Relaxed point defects in Ca2Ta2O7 (P21)

Each is one defect in a periodic cell, named by the atoms that it adds and removes. Nearby atoms may have rearranged, and its site needn't be the most stable one. Unless it was free, the lattice is the bulk crystal's, which may come from another functional.

O in place of one Ca atom (Ca15O57Ta16, charge -2), loosely relaxed in r2SCAN:
88
Lattice="7.6785 -5.482 -0.0006 7.6785 5.482 -0.0006 -1.9345 0 13.3511" pbc="T T T"
O 6.434 -4.359 0.913
Ca 8.588 -0.069 0.891
Ca 0.963 -0.045 0.853
O 3.097 1.302 0.874
O 10.722 1.282 0.911
O 6.845 -1.692 1.057
Ca 4.746 -0.401 1.144
O 6.534 1.159 1.068
Ca 12.385 -0.476 1.26
O 6.937 3.862 1.264
O 2.639 -1.471 1.505
O 10.263 -1.473 1.518
Ta 6.705 -3.14 2.266
O 8.601 -3.657 2.445
Ta 10.479 -3.07 2.391
Ta 10.527 2.427 2.408
Ta 6.717 2.41 2.451
O 4.784 2.847 2.623
O 4.814 -2.676 2.686
O 8.642 1.939 2.706
O 7.197 -1.485 3.572
O 6.302 -4.645 3.745
O 3.303 0.793 3.728
O 10.936 0.776 3.782
O 6.318 0.957 3.904
O 10.38 -2.042 4.237
O 6.942 3.548 4.22
O 2.692 -2.031 4.288
O 7.144 -2.293 4.845
Ca 4.76 -3.176 5.06
Ca 4.795 2.362 5.054
Ta 10.541 -0.433 5.195
Ta 2.888 -0.298 5.191
Ta 6.739 5.221 5.205
Ta 6.746 -0.367 5.255
O 0.978 -0.032 5.336
O 8.653 0.092 5.424
Ca 8.627 2.453 5.448
O 4.832 -0.864 5.465
O 12.49 -0.823 5.516
O 6.292 -4.315 6.53
O 3.338 1.141 6.5
O 6.366 1.198 6.498
O 10.925 1.215 6.481
O 2.601 -1.548 6.946
O 7.036 3.923 6.917
O 10.355 -1.491 6.998
O 6.89 -1.402 7.125
O 8.634 1.892 7.832
O 8.638 -3.578 7.868
Ca 4.808 -0.352 7.878
Ca 12.463 -0.325 7.859
Ta 2.843 2.379 8.147
Ta 6.762 -3.082 8.166
O 4.796 -2.716 8.223
Ta 6.722 2.382 8.183
Ta 10.559 2.365 8.179
O 4.809 2.786 8.179
Ca 0.977 -0.416 8.293
Ca 8.664 -0.412 8.316
O 6.486 -4.786 9.146
O 3.101 0.675 9.105
O 10.755 0.654 9.107
O 6.499 0.709 9.169
O 2.427 -1.976 9.632
O 7.184 3.533 9.609
O 7.183 -2.016 9.681
O 10.126 -2.011 9.652
O 4.805 -0.871 10.732
O 12.484 -0.859 10.745
O 0.968 0.133 10.704
O 8.64 0.079 10.716
Ta -0.964 -0.337 10.947
Ta 6.714 -0.362 10.975
Ta 2.909 -0.318 10.96
Ta 10.592 -0.345 10.978
O 10.797 1.255 11.839
O 3.166 1.232 11.911
O 6.518 -4.359 12.104
Ca 8.695 -3.165 12.078
O 6.502 1.107 12.129
Ca 8.682 2.301 12.116
O 6.946 3.914 12.34
Ca 4.798 -2.788 12.373
O 6.944 -1.567 12.376
O 2.655 -1.482 12.431
O 10.372 -1.472 12.488
Ca 4.823 2.707 12.519

O in place of one Ca atom (Ca15O57Ta16, charge -4), loosely relaxed in r2SCAN:
88
Lattice="7.6785 -5.482 -0.0006 7.6785 5.482 -0.0006 -1.9345 0 13.3511" pbc="T T T"
Ca 0.929 0.001 0.855
O 3.081 1.279 0.874
O 10.704 1.269 0.895
O 6.458 -4.304 1.008
O 6.498 1.151 1.042
Ca 8.617 -0.063 1.068
O 6.933 3.862 1.249
O 6.887 -1.623 1.264
Ca 4.698 -0.424 1.267
Ca 12.428 -0.417 1.253
O 2.565 -1.466 1.51
O 10.337 -1.485 1.504
Ta 6.735 -3.088 2.435
Ta 10.509 -3.065 2.414
Ta 6.718 2.399 2.425
Ta 10.509 2.429 2.398
O 8.624 -3.616 2.491
O 4.752 -2.677 2.575
O 8.619 1.921 2.613
O 4.808 2.801 2.599
O 3.328 0.695 3.643
O 6.253 -4.754 3.685
O 6.337 0.826 3.848
O 10.907 0.794 3.799
O 8.609 -0.636 3.871
O 6.919 3.439 4.236
O 6.706 -2.204 4.253
O 10.516 -2.232 4.275
O 2.667 -2.074 4.274
Ca 4.716 -3.182 5.04
Ta 10.239 -0.49 5.047
Ta 6.995 -0.481 5.073
Ca 4.834 2.321 5.062
Ta 2.921 -0.323 5.158
Ta 6.66 5.162 5.177
O 0.95 -0.139 5.288
O 12.439 -0.83 5.449
O 4.812 -0.835 5.459
Ca 8.63 2.528 5.564
O 8.622 0.238 6.002
O 6.284 -4.336 6.49
O 3.282 1.145 6.47
O 6.341 1.22 6.533
O 10.899 1.235 6.512
O 2.583 -1.559 6.949
O 10.305 -1.556 6.933
O 6.94 -1.548 6.932
O 6.985 3.924 6.931
Ca 4.845 -0.339 7.74
Ca 12.388 -0.339 7.728
O 8.619 -3.653 7.901
O 8.619 1.987 7.97
Ta 6.749 -3.109 8.119
Ta 2.816 2.364 8.126
O 4.803 -2.682 8.213
Ca 8.63 -0.395 8.25
Ta 6.67 2.351 8.165
Ta 10.574 2.353 8.167
O 4.762 2.802 8.203
Ca 0.963 -0.475 8.309
O 6.429 -4.795 9.13
O 3.124 0.649 9.084
O 10.772 0.646 9.12
O 6.45 0.69 9.182
O 7.154 -1.971 9.601
O 10.093 -1.998 9.626
O 7.123 3.543 9.624
O 2.454 -1.968 9.662
O 0.953 0.124 10.711
O 8.627 0.097 10.724
O 4.803 -0.897 10.823
O 12.457 -0.886 10.799
Ta -0.992 -0.35 10.926
Ta 6.705 -0.377 10.997
Ta 2.909 -0.334 10.953
Ta 10.571 -0.346 10.974
O 3.164 1.266 11.833
O 10.804 1.247 11.865
O 6.48 -4.356 12.09
Ca 8.699 -3.193 12.11
O 6.5 1.107 12.131
Ca 8.666 2.304 12.114
O 6.941 3.926 12.344
O 6.956 -1.591 12.388
Ca 4.782 -2.772 12.511
O 10.346 -1.473 12.488
O 2.651 -1.446 12.482
Ca 4.819 2.7 12.504

O in place of one Ca atom (Ca15O57Ta16, charge +1, atomic moments summing to 0.9 μB), loosely relaxed in r2SCAN:
88
Lattice="7.6785 -5.482 -0.0006 7.6785 5.482 -0.0006 -1.9345 0 13.3511" pbc="T T T"
O 3.312 1.256 0.676
Ca 0.905 -0.038 0.807
Ca 8.606 -0.003 0.857
O 10.72 1.322 0.88
O 6.465 -4.289 0.981
O 6.486 1.209 0.955
O 6.935 -1.607 1.308
Ca 12.432 -0.381 1.295
O 6.95 3.883 1.281
Ca 4.859 -0.483 1.437
O 2.633 -1.404 1.527
O 10.286 -1.441 1.505
Ta 6.745 -3.116 2.385
Ta 6.741 2.4 2.375
Ta 10.521 2.463 2.362
O 8.689 -3.654 2.477
Ta 10.502 -2.924 2.495
O 4.772 2.817 2.62
O 4.799 -2.648 2.651
O 8.63 1.918 2.652
O 3.311 0.732 3.644
O 6.275 -4.717 3.725
O 6.26 0.729 3.689
O 10.991 0.736 3.704
O 6.979 -2.079 4.215
O 10.302 -2.092 4.234
O 6.875 3.422 4.215
O 2.675 -2.091 4.283
Ca 4.808 -3.15 5.009
Ta 2.883 -0.357 5.131
Ta 6.703 -0.38 5.148
Ca 4.81 2.307 5.058
Ta 10.567 -0.322 5.188
O 0.945 0.033 5.197
O 8.638 0.046 5.193
Ta 6.684 5.115 5.177
Ca 8.588 2.413 5.423
Ca 8.614 -3.08 5.532
O 4.794 -0.856 5.502
O 12.447 -0.865 5.529
O 6.372 -4.308 6.428
O 3.175 1.168 6.407
O 6.4 1.163 6.392
O 10.873 1.216 6.395
O 7.047 3.919 6.849
O 7.064 -1.569 6.856
O 10.184 -1.558 6.865
O 2.52 -1.531 6.915
O 8.614 -3.566 7.835
O 8.634 1.887 7.771
Ca 4.772 -0.295 7.881
O 4.765 -2.676 8.041
Ca 12.477 -0.397 7.97
O 4.783 2.73 8.01
Ta 10.535 2.35 8.1
Ta 6.7 -3.071 8.171
Ta 2.84 2.398 8.196
Ta 6.725 2.366 8.157
Ca 0.899 -0.385 8.252
Ca 8.621 -0.412 8.341
O 10.741 0.706 9.025
O 6.493 -4.755 9.091
O 3.051 0.727 9.145
O 6.5 0.715 9.087
O 7.12 3.532 9.537
O 7.01 -1.884 9.557
O 10.193 -1.894 9.569
O 2.46 -1.995 9.654
O 12.476 -0.823 10.579
O 0.937 0.003 10.631
O 4.71 -0.641 10.747
O 8.633 0.057 10.728
Ta 2.778 -0.531 10.87
Ta -1.012 -0.273 10.955
Ta 6.706 -0.34 11.006
Ta 10.592 -0.294 11.012
O 10.795 1.377 11.733
O 6.371 -4.381 12.113
O 6.516 1.186 12.092
Ca 8.632 2.313 12.112
O 2.726 1.363 12.199
O 6.9 3.95 12.326
O 6.759 -1.492 12.403
Ca 4.799 -2.762 12.502
O 2.666 -1.413 12.497
Ca 4.856 2.781 12.474
O 10.613 -1.304 12.555
O 1.691 1.912 12.818

O in place of one Ca atom (Ca15O57Ta16, charge -1, atomic moments summing to 0.8 μB), loosely relaxed in r2SCAN:
88
Lattice="7.6785 -5.482 -0.0006 7.6785 5.482 -0.0006 -1.9345 0 13.3511" pbc="T T T"
Ca 0.994 -0.08 0.837
O 6.411 -4.422 0.856
Ca 8.588 -0.063 0.877
O 3.089 1.286 0.875
O 10.731 1.265 0.918
O 6.855 -1.726 1.087
O 6.529 1.153 1.081
Ca 4.749 -0.418 1.155
Ca 12.341 -0.517 1.26
O 6.938 3.863 1.273
O 2.658 -1.492 1.505
O 10.226 -1.495 1.535
Ta 6.687 -3.239 2.202
O 8.582 -3.697 2.448
Ta 10.466 -3.1 2.389
Ta 6.715 2.42 2.442
Ta 10.527 2.408 2.411
O 4.771 2.842 2.626
O 4.845 -2.678 2.706
O 8.639 1.935 2.701
O 7.362 -1.572 3.643
O 6.312 -4.646 3.749
O 3.315 0.78 3.731
O 10.936 0.76 3.773
O 6.29 0.916 3.899
O 6.928 3.52 4.242
O 10.344 -2.062 4.251
O 2.707 -2.041 4.284
O 7.258 -2.281 4.788
Ca 4.763 2.393 5.032
Ca 4.709 -3.223 5.064
Ta 10.531 -0.445 5.195
Ta 2.897 -0.307 5.197
Ta 6.745 5.211 5.214
Ta 6.711 -0.252 5.345
O 0.989 -0.029 5.315
O 8.636 0.094 5.401
O 4.865 -0.922 5.462
O 12.483 -0.807 5.507
Ca 8.663 2.479 5.471
O 6.296 -4.302 6.509
O 3.374 1.118 6.501
O 6.336 1.228 6.495
O 10.888 1.208 6.477
O 2.589 -1.552 6.935
O 7.04 3.942 6.932
O 10.348 -1.49 6.983
O 6.904 -1.384 7.123
O 8.642 -3.563 7.836
O 8.616 1.898 7.828
Ca 4.778 -0.371 7.94
Ca 12.461 -0.305 7.863
Ta 2.843 2.391 8.148
Ta 6.768 -3.074 8.165
O 4.792 -2.731 8.197
Ta 6.725 2.42 8.231
Ta 10.548 2.366 8.184
O 4.813 2.807 8.179
Ca 0.986 -0.392 8.305
Ca 8.671 -0.406 8.337
O 6.504 -4.781 9.134
O 3.079 0.688 9.102
O 10.747 0.658 9.102
O 6.499 0.723 9.154
O 2.433 -1.964 9.626
O 10.126 -2.001 9.641
O 7.197 3.544 9.642
O 7.172 -2.009 9.676
O 4.802 -0.84 10.697
O 12.485 -0.842 10.734
O 0.966 0.142 10.71
O 8.638 0.083 10.713
Ta -0.97 -0.31 10.958
Ta 2.904 -0.294 10.969
Ta 6.712 -0.34 10.974
Ta 10.593 -0.329 10.981
O 10.794 1.279 11.818
O 3.162 1.257 11.908
O 6.514 -4.339 12.112
Ca 8.69 -3.15 12.084
O 6.501 1.126 12.125
Ca 8.685 2.318 12.127
Ca 4.798 -2.765 12.34
O 6.944 3.931 12.342
O 6.929 -1.552 12.366
O 2.673 -1.467 12.433
O 10.369 -1.46 12.486
Ca 4.819 2.72 12.516

O in place of one Ca atom (Ca15O57Ta16, charge -3, atomic moments summing to 0.9 μB), loosely relaxed in r2SCAN:
88
Lattice="7.6785 -5.482 -0.0006 7.6785 5.482 -0.0006 -1.9345 0 13.3511" pbc="T T T"
Ca 0.929 0 0.862
O 3.071 1.293 0.877
O 10.69 1.267 0.887
O 6.463 -4.31 1.005
Ca 8.613 -0.037 0.955
O 6.505 1.152 1.032
O 6.906 -1.621 1.269
Ca 4.7 -0.421 1.262
Ca 12.417 -0.426 1.277
O 6.943 3.858 1.254
O 2.564 -1.473 1.502
O 10.289 -1.465 1.544
Ta 6.725 -3.092 2.423
Ta 10.504 -3.062 2.413
Ta 6.718 2.396 2.418
Ta 10.503 2.425 2.389
O 8.618 -3.61 2.529
O 4.747 -2.691 2.558
O 8.618 1.905 2.65
O 4.805 2.806 2.578
O 6.237 -4.744 3.702
O 3.336 0.71 3.661
O 6.312 0.806 3.843
O 10.935 0.77 3.798
O 8.615 -0.65 4.067
O 6.679 -2.158 4.229
O 6.889 3.448 4.231
O 10.549 -2.193 4.276
O 2.695 -2.066 4.267
Ca 4.716 -3.181 5.035
Ta 6.858 -0.472 5.142
Ta 10.393 -0.479 5.129
Ca 4.837 2.313 5.057
Ta 2.911 -0.313 5.163
Ta 6.672 5.172 5.182
O 0.949 -0.146 5.266
O 4.806 -0.843 5.497
O 12.445 -0.839 5.492
Ca 8.628 2.601 5.52
O 8.627 0.349 5.816
O 6.295 -4.334 6.487
O 3.272 1.143 6.471
O 6.315 1.177 6.531
O 10.934 1.185 6.513
O 2.572 -1.574 6.935
O 6.971 -1.523 6.942
O 6.996 3.914 6.918
O 10.282 -1.529 6.959
Ca 4.82 -0.343 7.796
Ca 12.42 -0.343 7.791
O 8.622 -3.648 7.888
O 8.621 1.942 7.914
Ta 6.753 -3.116 8.122
Ta 2.815 2.36 8.139
O 4.803 -2.693 8.179
Ta 6.679 2.345 8.158
Ta 10.569 2.344 8.165
O 4.765 2.788 8.175
Ca 0.965 -0.471 8.312
Ca 8.636 -0.403 8.275
O 6.447 -4.79 9.129
O 10.762 0.646 9.12
O 3.109 0.651 9.087
O 6.463 0.689 9.173
O 2.452 -1.984 9.645
O 7.154 -1.973 9.593
O 10.094 -2.009 9.634
O 7.126 3.533 9.603
O 0.954 0.103 10.707
O 8.628 0.085 10.715
O 4.8 -0.895 10.788
O 12.459 -0.881 10.771
Ta -0.99 -0.356 10.935
Ta 6.702 -0.378 10.981
Ta 2.908 -0.338 10.96
Ta 10.574 -0.344 10.984
O 3.157 1.257 11.84
O 10.804 1.251 11.862
O 6.486 -4.363 12.089
Ca 8.699 -3.192 12.1
O 6.496 1.101 12.121
Ca 8.674 2.305 12.116
O 6.932 3.914 12.34
O 6.949 -1.59 12.376
Ca 4.787 -2.779 12.507
O 2.662 -1.455 12.481
O 10.351 -1.47 12.496
Ca 4.811 2.7 12.503

O in place of one Ta atom (Ca16O57Ta15, charge +1, atomic moments summing to 1.7 μB), loosely relaxed in r2SCAN:
88
Lattice="7.6785 -5.482 -0.0006 7.6785 5.482 -0.0006 -1.9345 0 13.3511" pbc="T T T"
O 3.107 1.528 0.735
O 10.511 1.558 0.697
Ca 0.964 0.04 0.806
Ca 8.577 0.025 0.843
Ca 4.795 -0.16 0.858
O 6.593 -4.245 1.004
Ca 12.343 -0.068 0.978
O 6.562 1.299 1.036
O 6.778 -1.546 1.341
O 6.924 3.964 1.302
O 2.764 -1.169 1.551
O 10.366 -1.235 1.629
Ta 10.37 2.619 2.238
Ta 10.624 -2.934 2.25
Ta 6.902 -3.075 2.415
Ta 6.712 2.523 2.439
O 8.75 -3.481 2.508
O 4.759 -2.92 2.692
O 8.632 1.95 2.696
O 4.795 2.855 2.798
O 11.732 1.284 3.077
O 6.556 -4.618 3.801
O 6.312 0.781 3.775
O 3.155 1.05 3.855
O 2.67 -1.996 4.209
O 7 -2.034 4.221
O 9.954 -1.77 4.312
O 9.745 -0.458 4.302
O 7.019 3.426 4.274
Ca 4.804 -3.263 5.064
Ta 2.853 -0.292 5.144
Ta 6.586 -0.393 5.169
O 8.781 -0.062 5.223
Ca 4.774 2.431 5.197
Ta 6.661 5.095 5.202
O 12.539 -0.771 5.449
O 4.786 -0.918 5.472
O 1.002 -0.007 5.478
Ca 8.715 2.379 5.526
Ca 8.547 -3.096 5.676
O 6.496 1.103 6.442
O 10.817 1.542 6.423
O 6.391 -4.302 6.5
O 3.313 1.049 6.531
O 2.624 -1.677 6.943
O 7.024 -1.639 6.939
O 7.017 3.831 6.956
O 10.215 -1.779 7.053
Ca 12.374 -0.468 7.716
O 8.619 -3.711 7.941
Ca 4.786 -0.424 7.893
O 8.635 1.811 7.905
Ta 6.74 2.313 8.245
O 4.807 2.672 8.178
Ta 6.694 -3.207 8.253
O 4.786 -2.745 8.31
Ca 0.939 -0.5 8.316
Ca 8.634 -0.523 8.321
Ta 2.851 2.298 8.284
Ta 10.537 2.288 8.315
O 6.418 -4.927 9.095
O 3.074 0.495 9.107
O 10.773 0.53 9.056
O 6.491 0.582 9.105
O 2.335 -2.079 9.731
O 7.189 -2.088 9.693
O 7.175 3.402 9.698
O 10.096 -2.14 9.789
O 4.783 -0.928 10.731
O 8.629 0.032 10.688
O 0.93 0.078 10.693
O 12.451 -0.922 10.77
Ta -1.011 -0.369 10.966
Ta 2.89 -0.365 10.962
Ta 6.671 -0.393 10.971
Ta 10.57 -0.398 11.012
Ca 8.651 -3.134 11.832
Ca 8.623 2.344 11.841
O 6.468 -4.346 12.045
O 3.121 1.143 11.993
O 6.435 1.118 12.025
O 10.773 1.156 11.976
O 2.662 -1.553 12.42
O 6.907 -1.557 12.418
O 6.919 3.937 12.395
Ca 4.759 -2.781 12.471
O 10.331 -1.515 12.499
Ca 4.785 2.716 12.493

O in place of one Ta atom (Ca16O57Ta15, charge -1, atomic moments summing to 1.7 μB), loosely relaxed in r2SCAN:
88
Lattice="7.6785 -5.482 -0.0006 7.6785 5.482 -0.0006 -1.9345 0 13.3511" pbc="T T T"
O 2.99 1.484 0.663
Ca 0.961 0.008 0.878
Ca 8.595 0.018 0.898
O 6.451 -4.258 0.981
O 6.496 1.189 0.978
O 10.751 1.167 0.956
O 10.352 -1.8 1.134
O 7.048 3.898 1.18
Ca 12.491 -0.498 1.332
O 7.081 -1.633 1.353
O 2.627 -1.54 1.436
O 10.303 -3.036 1.625
Ca 4.665 -0.242 1.584
Ta 6.716 2.47 2.343
Ta 6.634 -3.082 2.416
Ta 10.479 2.379 2.411
O 8.651 1.828 2.641
O 4.967 3.029 2.621
O 4.77 -2.61 2.694
O 8.381 -3.982 2.963
O 3.432 0.477 3.636
O 6.29 -4.742 3.747
O 6.252 0.751 3.716
O 11.02 0.752 3.734
O 7.039 3.422 4.23
O 2.653 -2.146 4.295
O 6.911 -2.031 4.254
O 10.25 -2.01 4.335
Ca 4.583 2.313 4.732
Ca 4.773 -3.197 5.08
Ta 2.912 -0.391 5.143
Ta 10.54 -0.4 5.167
Ta 6.676 -0.331 5.182
Ta 6.71 5.043 5.201
O 0.965 -0.031 5.305
O 8.61 0.072 5.291
Ca 8.615 -3.171 5.353
O 12.484 -0.895 5.515
Ca 8.655 2.391 5.525
O 4.804 -0.914 5.597
O 6.383 -4.309 6.443
O 3.202 1.199 6.364
O 6.344 1.201 6.445
O 10.902 1.193 6.489
O 7.042 -1.541 6.943
O 7.051 3.917 6.909
O 2.551 -1.592 6.959
O 10.276 -1.503 6.995
O 8.639 -3.59 7.789
Ca 4.788 -0.345 7.885
Ca 12.441 -0.335 7.868
O 8.625 1.876 7.861
Ta 6.74 -3.092 8.16
O 4.804 -2.711 8.164
Ta 2.855 2.386 8.181
Ta 6.711 2.377 8.18
Ta 10.541 2.385 8.212
O 4.791 2.777 8.172
Ca 0.982 -0.413 8.311
Ca 8.654 -0.424 8.338
O 3.076 0.654 9.04
O 6.514 -4.801 9.085
O 6.5 0.682 9.121
O 10.75 0.651 9.103
O 7.177 -2.009 9.645
O 7.134 3.535 9.587
O 2.456 -1.97 9.672
O 10.088 -2.043 9.674
O 4.8 -0.799 10.719
O 12.48 -0.795 10.696
O 8.645 0.038 10.718
O 0.966 0.143 10.684
Ta -0.98 -0.281 10.945
Ta 2.912 -0.268 11.006
Ta 6.698 -0.272 10.978
Ta 10.608 -0.223 11.002
Ca 8.709 -2.972 11.741
O 3.147 1.381 11.745
O 10.801 1.383 11.84
O 6.485 -4.288 12.059
O 6.544 1.192 12.121
Ca 8.725 2.457 12.325
O 6.946 3.987 12.332
O 6.888 -1.501 12.36
Ca 4.814 -2.693 12.514
O 10.435 -1.376 12.482
Ca 4.815 2.767 12.45
O 2.728 -1.314 12.565

O in place of one Ta atom (Ca16O57Ta15, charge -3), loosely relaxed in r2SCAN:
88
Lattice="7.6785 -5.482 -0.0006 7.6785 5.482 -0.0006 -1.9345 0 13.3511" pbc="T T T"
O 10.679 1.451 0.726
Ca 0.964 0.041 0.834
O 3.061 1.347 0.786
Ca 4.805 -0.22 0.937
Ca 8.671 0.01 0.854
O 6.538 -4.25 0.998
O 6.63 1.24 1.035
O 6.878 -1.551 1.259
Ca 12.422 -0.29 1.273
O 6.981 3.928 1.308
O 10.37 -1.427 1.381
O 2.697 -1.309 1.528
Ta 10.578 -2.995 2.279
Ta 10.552 2.523 2.27
Ta 6.769 -3.033 2.407
O 8.68 -3.487 2.529
Ta 6.813 2.463 2.453
O 4.851 2.803 2.616
O 4.788 -2.791 2.664
O 8.727 1.892 2.656
O 11.223 0.541 3.363
O 6.431 -4.678 3.737
O 10.1 -0.282 3.841
O 6.347 0.855 3.807
O 3.189 0.977 3.859
O 10.394 -1.742 4.048
O 6.941 -2.025 4.226
O 7.137 3.443 4.241
O 2.662 -2.024 4.255
Ca 4.734 -3.31 4.996
Ca 4.736 2.421 5.055
Ta 6.633 -0.351 5.225
Ta 2.839 -0.324 5.245
Ta 6.717 5.116 5.189
O 0.986 0.156 5.442
Ca 8.863 2.087 5.42
Ca 8.815 -2.698 5.548
O 4.731 -0.925 5.542
O 12.64 -0.889 5.454
O 8.397 -0.116 5.703
O 6.295 -4.317 6.508
O 3.284 1.187 6.532
O 6.179 1.195 6.524
O 10.915 1.447 6.533
O 6.855 -1.656 6.996
O 2.556 -1.481 7.01
O 7.052 3.883 6.965
O 10.228 -1.682 7.114
Ca 12.217 -0.337 7.577
O 8.604 -3.648 7.903
Ca 4.762 -0.398 7.871
O 8.59 1.872 7.851
Ta 6.677 -3.186 8.219
Ca 8.587 -0.429 8.198
Ta 10.531 2.327 8.189
Ta 6.685 2.382 8.172
Ca 0.934 -0.462 8.32
Ta 2.848 2.355 8.306
O 4.769 2.817 8.309
O 4.762 -2.72 8.396
O 6.404 -4.918 9.111
O 3.095 0.569 9.147
O 6.479 0.628 9.117
O 10.705 0.581 9.09
O 7.171 -2.055 9.678
O 2.332 -2.021 9.713
O 7.165 3.432 9.688
O 10.053 -2.146 9.851
O 0.927 0.116 10.712
O 8.619 0.066 10.718
O 4.775 -0.909 10.764
O 12.445 -0.926 10.816
Ta -1.02 -0.378 10.944
Ta 6.68 -0.382 10.939
Ta 2.873 -0.392 10.959
Ta 10.566 -0.354 10.997
O 10.824 1.249 11.835
Ca 8.685 -3.134 11.929
Ca 8.65 2.329 11.85
O 3.124 1.127 12.012
O 6.455 1.117 12.041
O 6.463 -4.36 12.054
O 6.915 -1.565 12.376
O 6.933 3.927 12.383
Ca 4.79 -2.772 12.476
O 2.654 -1.55 12.453
O 10.365 -1.451 12.532
Ca 4.786 2.714 12.512

O in place of one Ta atom (Ca16O57Ta15, charge -5), loosely relaxed in r2SCAN:
88
Lattice="7.6785 -5.482 -0.0006 7.6785 5.482 -0.0006 -1.9345 0 13.3511" pbc="T T T"
Ca 0.92 -0.016 0.803
Ca 8.623 0.033 0.84
O 6.436 -4.255 0.921
O 6.461 1.178 0.947
O 3.04 1.317 0.854
O 10.765 1.334 0.857
O 6.918 -1.583 1.282
Ca 4.699 -0.392 1.34
O 6.9 3.867 1.262
Ca 12.388 -0.397 1.382
O 2.56 -1.439 1.57
O 10.227 -1.44 1.608
Ta 6.695 -3.095 2.359
Ta 10.466 -3.079 2.386
Ta 6.689 2.36 2.381
Ta 10.507 2.426 2.387
O 8.585 -3.653 2.51
O 8.614 1.856 2.54
O 4.771 -2.63 2.637
O 4.753 2.848 2.631
O 13.907 0.638 3.547
O 11.021 0.674 3.623
O 3.323 0.686 3.662
O 6.193 0.738 3.652
O 6.892 -2.137 4.227
O 6.961 3.317 4.185
O 10.244 -2.217 4.289
O 2.662 -2.139 4.28
O 8.619 0.025 4.924
Ca 4.772 2.273 5.021
Ca 4.754 -3.187 5.143
Ta 10.524 -0.449 5.096
O 0.951 0.055 5.064
Ta 6.709 5.093 5.063
Ta 2.876 -0.363 5.199
Ta 6.707 -0.395 5.174
O 12.462 -0.917 5.399
O 4.781 -0.891 5.509
Ca 8.627 2.351 5.499
Ca 8.413 -3.07 5.796
O 6.408 -4.422 6.226
O 10.708 1.086 6.299
O 6.407 1.239 6.319
O 3.231 1.148 6.378
O 7.147 -1.291 6.812
O 7.113 3.896 6.841
O 10.21 -1.567 6.857
O 2.368 -1.545 6.861
O 4.59 -2.91 7.668
Ca 12.567 -0.026 7.726
O 8.612 1.797 7.765
O 8.824 -3.639 7.89
Ca 5.129 -0.767 7.986
O 4.859 2.879 8.002
Ta 2.901 2.35 8.224
Ta 6.721 2.383 8.152
Ta 10.503 2.393 8.17
Ca 8.69 -0.504 8.324
Ca 0.852 -0.31 8.328
O 6.474 -5.149 9.143
O 3.306 0.679 9.119
O 6.518 0.663 9.098
O 10.766 0.671 9.059
O 2.601 -1.914 9.623
O 10.239 -1.934 9.651
O 7.242 3.351 9.658
O 6.212 -2.004 9.834
O 7.691 -1.95 9.917
O 0.966 0.124 10.693
O 8.693 0.284 10.749
O 12.457 -0.892 10.928
Ta -1.001 -0.274 10.911
Ta 6.777 -0.373 10.962
Ta 2.906 -0.191 11.032
Ta 10.604 -0.237 11.014
O 4.77 -0.579 11.111
O 10.917 1.402 11.757
O 3.043 1.451 11.842
Ca 8.625 -3.077 11.998
Ca 8.656 2.383 12.025
O 6.5 -4.29 12.079
O 6.571 1.171 12.108
Ca 4.843 -2.638 12.426
O 6.966 3.951 12.358
O 6.973 -1.487 12.466
O 2.62 -1.344 12.526
O 10.259 -1.295 12.541
Ca 4.867 2.737 12.461

O in place of one Ta atom (Ca16O57Ta15, charge -7), loosely relaxed in r2SCAN:
88
Lattice="7.6785 -5.482 -0.0006 7.6785 5.482 -0.0006 -1.9345 0 13.3511" pbc="T T T"
Ca 0.919 -0.066 0.798
Ca 8.555 -0.026 0.795
O 6.437 -4.287 0.91
O 6.4 1.168 0.933
O 10.731 1.25 0.854
O 3.08 1.173 0.954
O 6.873 -1.614 1.325
O 6.952 3.843 1.315
Ca 4.708 -0.471 1.419
Ca 12.435 -0.417 1.412
O 10.252 -1.58 1.453
O 2.538 -1.524 1.538
Ta 6.682 -3.152 2.38
Ta 10.475 -3.134 2.421
Ta 6.674 2.318 2.382
Ta 10.483 2.336 2.368
O 8.583 -3.68 2.494
O 8.587 1.79 2.541
O 4.742 -2.679 2.633
O 4.745 2.853 2.649
O 13.894 0.615 3.528
O 6.142 0.705 3.607
O 11.005 0.651 3.592
O 3.324 0.65 3.668
O 6.871 -2.175 4.21
O 10.221 -2.231 4.243
O 6.938 3.306 4.179
O 2.626 -2.168 4.258
O 8.59 0.008 4.837
O 0.942 0.081 5.005
Ca 4.727 -3.216 5.139
Ta 10.481 -0.457 5.108
Ca 4.767 2.283 5.054
Ta 6.706 5.076 5.096
Ta 2.843 -0.424 5.195
Ta 6.674 -0.411 5.159
O 12.437 -0.882 5.367
O 4.755 -0.917 5.509
Ca 8.588 2.318 5.485
Ca 8.409 -3.088 5.771
O 6.397 -4.392 6.21
O 6.443 1.231 6.25
O 3.171 1.143 6.331
O 10.648 1.105 6.263
O 7.172 -1.312 6.741
O 2.313 -1.55 6.833
O 10.164 -1.555 6.759
O 7.141 3.98 6.771
O 4.871 2.903 7.634
O 4.518 -2.951 7.684
O 8.533 1.75 7.74
Ca 12.573 -0.034 7.789
O 8.834 -3.488 7.936
Ta 3.008 2.278 8.137
Ta 6.689 2.379 8.14
Ca 5.102 -0.836 8.184
Ta 10.423 2.312 8.194
Ca 8.64 -0.811 8.426
Ca 0.847 -0.239 8.352
O 3.246 0.614 9.049
O 10.74 0.636 9.047
O 6.493 -4.956 9.158
O 6.173 0.949 9.186
O 6.732 -1.521 9.423
O 10.656 -1.936 9.466
O 7.128 3.515 9.547
O 2.532 -1.96 9.603
O 8.559 0.734 10.483
O 0.976 0.019 10.706
O 8.742 -1.488 10.864
O 4.77 -0.795 10.896
O 12.408 -0.732 10.898
Ta 6.953 -0.422 10.947
Ta -1.064 -0.218 10.893
Ta 10.389 -0.354 11.028
Ta 2.942 -0.246 11.024
O 10.707 1.308 11.809
O 3.09 1.412 11.787
Ca 8.584 2.414 12.014
O 6.532 -4.274 12.128
O 6.514 1.126 12.149
O 6.898 3.967 12.326
Ca 8.657 -3.043 12.374
Ca 4.727 -2.72 12.429
Ca 4.858 2.766 12.432
O 6.777 -1.555 12.479
O 2.668 -1.354 12.559
O 10.528 -1.338 12.687
